Relaxed point defects in Gd2Pb2O7 (Fd-3m)

Each is one defect in a periodic cell, named by the atoms that it adds and removes. Nearby atoms may have rearranged, and its site needn't be the most stable one. Unless it was free, the lattice is the bulk crystal's, which may come from another functional.

One interstitial Cu atom (CuGd4O14Pb4, net moment 1 μB), relaxed in r2SCAN with the lattice free:
23
Lattice="0.0048 -5.4706 -5.5167 -5.5028 -5.5029 0.0371 -5.4751 5.4752 0.0002" pbc="T T T"
Gd -5.583 -5.623 -5.454
O -4.032 -4.072 -4.281
O -0.953 -4.051 -4.316
O -4.01 -0.994 -4.317
O -6.787 -1.353 -4.135
O -4.118 -6.989 -3.962
O -6.948 -4.159 -3.961
O -6.932 -6.972 -3.878
Cu -8.089 -2.653 -3.508
Gd -2.581 -5.336 -2.921
Gd -5.296 -2.621 -2.923
Pb -5.554 -8.251 -2.821
Pb -8.211 -5.595 -2.821
O -9.156 -3.722 -2.375
O -4.151 -1.113 -1.563
O -6.548 1.285 -1.562
O -6.963 -1.526 -1.373
O -4.191 -4.23 -1.316
O -7.202 -4.891 -1.1
O -10.325 -1.766 -1.101
Pb -2.651 -2.689 -0.567
Pb -5.479 -5.519 -0.056
Gd -8.27 -2.835 -0.136
